Relaxed surfaces of PtSe2 (P-3m1)

Miller indices refer to the conventional cell with roughly a = 3.7 Å, c = 5.1 Å. A slab's termination, or an adsorbate's site, needn't be the most stable one. Unless it was free, the lattice is the bulk crystal's, which may come from another functional.

A (0001) slab (2 Pt and 4 Se atoms), relaxed in r2SCAN:
6
Lattice="3.7707 0 0 -1.8854 3.2655 0 0 0 21.6267" pbc="T T F"
Se 1.885 1.089 6.73
Pt 0 0 8.017
Se 0 2.177 9.295
Se 1.885 1.089 12.332
Pt 0 0 13.609
Se 0 2.177 14.897

A (0001) slab with H added as an adsorbate (1 H, 6 Pt and 12 Se atoms), relaxed in r2SCAN with the first 9 atoms held:
19
Lattice="0 6.5311 0 -5.6561 3.2655 0 0 0 21.6267" pbc="T T F"
Se -1.885 1.089 5.48
Se -3.771 4.354 5.48
Se 0 4.354 5.48
Pt 0 0 6.767
Pt -1.885 3.266 6.767
Pt -3.771 6.531 6.767
Se -3.771 2.177 8.045
Se 0 2.177 8.045
Se -1.885 5.443 8.045
Se -2.027 1.17 10.784
Se -3.84 4.357 10.929
Se -0.037 4.413 10.929
Pt -0.135 0.078 12.125
Pt -1.897 3.272 12.178
Pt -3.782 6.538 12.178
Se -0.023 2.2 13.45
H -4.713 2.721 13.381
Se -1.917 5.451 13.45
Se -3.344 1.931 13.746

A (0001) slab with H added as an adsorbate (1 H, 6 Pt and 12 Se atoms), relaxed in r2SCAN with the first 9 atoms held:
19
Lattice="0 6.5311 0 -5.6561 3.2655 0 0 0 21.6267" pbc="T T F"
Se -1.885 1.089 5.48
Se -3.771 4.354 5.48
Se 0 4.354 5.48
Pt 0 0 6.767
Pt -1.885 3.266 6.767
Pt -3.771 6.531 6.767
Se -3.771 2.177 8.045
Se 0 2.177 8.045
Se -1.885 5.443 8.045
Se -1.864 1.101 11.051
Se 0 4.33 11.051
Se -3.792 4.366 11.051
Pt -1.932 3.293 12.355
Pt 0 6.477 12.355
Pt -3.724 6.558 12.355
Se 0 2.177 13.575
Se -3.771 2.177 13.653
Se -1.885 5.443 13.653
H 0 2.177 15.079

A (0001) slab (6 Pt and 12 Se atoms), relaxed in r2SCAN with the first 9 atoms held:
18
Lattice="0 6.5311 0 -5.6561 3.2655 0 0 0 21.6267" pbc="T T F"
Se -1.885 1.089 5.48
Se -3.771 4.354 5.48
Se 0 4.354 5.48
Pt 0 0 6.767
Pt -1.885 3.266 6.767
Pt -3.771 6.531 6.767
Se -3.771 2.177 8.045
Se 0 2.177 8.045
Se -1.885 5.443 8.045
Se -1.884 1.088 11.11
Se -3.769 4.353 11.111
Se -5.655 7.619 11.111
Pt -5.655 3.265 12.389
Pt -1.884 3.265 12.389
Pt -3.769 6.53 12.389
Se -3.769 2.176 13.676
Se -5.655 5.442 13.676
Se -1.884 5.442 13.676

A (0001) slab with S added as an adsorbate (6 Pt, 1 S and 12 Se atoms), relaxed in r2SCAN with the first 9 atoms held:
19
Lattice="0 6.5311 0 -5.6561 3.2655 0 0 0 21.6267" pbc="T T F"
Se -1.885 1.089 5.48
Se -3.771 4.354 5.48
Se 0 4.354 5.48
Pt 0 0 6.767
Pt -1.885 3.266 6.767
Pt -3.771 6.531 6.767
Se -3.771 2.177 8.045
Se 0 2.177 8.045
Se -1.885 5.443 8.045
Se -1.868 1.098 11.115
Se 0 4.334 11.115
Se -3.788 4.364 11.115
Pt -1.904 3.276 12.407
Pt -3.752 6.542 12.407
Pt 0 6.509 12.407
Se 0 2.177 13.635
Se -3.771 2.177 13.7
Se -1.885 5.443 13.7
S 0 2.177 15.703

A (0001) slab with O added as an adsorbate (1 O, 6 Pt and 12 Se atoms), relaxed in r2SCAN with the first 9 atoms held:
19
Lattice="0 6.5311 0 -5.6561 3.2655 0 0 0 21.6267" pbc="T T F"
Se -1.885 1.089 5.48
Se -3.771 4.354 5.48
Se 0 4.354 5.48
Pt 0 0 6.767
Pt -1.885 3.266 6.767
Pt -3.771 6.531 6.767
Se -3.771 2.177 8.045
Se 0 2.177 8.045
Se -1.885 5.443 8.045
Se -3.752 4.365 11.104
Se -0.018 4.365 11.104
Se -1.885 7.599 11.104
Pt -1.885 3.243 12.402
Pt -5.637 3.277 12.402
Pt -3.79 6.542 12.402
Se -1.885 5.443 13.586
Se -3.771 2.177 13.696
Se 0 2.177 13.696
O -1.885 5.443 15.22

A (0001) slab with OH added as an adsorbate (1 H, 1 O, 6 Pt and 12 Se atoms), relaxed in r2SCAN with the first 9 atoms held:
20
Lattice="0 6.5311 0 -5.6561 3.2655 0 0 0 21.6267" pbc="T T F"
Se -1.885 1.089 5.48
Se -3.771 4.354 5.48
Se 0 4.354 5.48
Pt 0 0 6.767
Pt -1.885 3.266 6.767
Pt -3.771 6.531 6.767
Se -3.771 2.177 8.045
Se 0 2.177 8.045
Se -1.885 5.443 8.045
Se -3.617 4.428 10.738
Se -1.799 1.098 10.865
Se -5.611 7.683 10.855
Pt -5.537 3.323 12.068
Pt -1.845 3.286 12.111
Pt -3.725 6.544 12.095
Se -3.735 2.18 13.379
Se -5.617 5.458 13.379
Se -1.989 5.381 13.507
O -3.006 4.654 14.923
H -3.331 5.414 15.427

A (0001) slab with OH added as an adsorbate (1 H, 1 O, 6 Pt and 12 Se atoms), relaxed in r2SCAN with the first 9 atoms held:
20
Lattice="0 6.5311 0 -5.6561 3.2655 0 0 0 21.6267" pbc="T T F"
Se -1.885 1.089 5.48
Se -3.771 4.354 5.48
Se 0 4.354 5.48
Pt 0 0 6.767
Pt -1.885 3.266 6.767
Pt -3.771 6.531 6.767
Se -3.771 2.177 8.045
Se 0 2.177 8.045
Se -1.885 5.443 8.045
Se -1.831 1.057 10.557
Se -3.733 4.362 10.697
Se -5.644 7.583 10.697
Pt -1.88 3.244 11.918
Pt -5.637 3.255 11.886
Pt -3.749 6.537 11.918
Se -0.035 2.129 13.243
Se -3.778 2.181 13.198
Se -1.861 5.497 13.243
O -1.609 0.929 14.475
H -1.144 0.66 15.279

A (0001) slab (3 Pt and 6 Se atoms), relaxed in r2SCAN+rVV10:
9
Lattice="3.7293 0 0 -1.8646 3.2296 0 0 0 27.361" pbc="T T F"
Se 1.865 1.077 7.068
Pt 0 0 8.379
Se 0 2.153 9.669
Se 1.865 1.077 12.382
Pt 0 0 13.68
Se 0 2.153 14.979
Se 1.865 1.077 17.692
Pt 0 0 18.982
Se 0 2.153 20.293
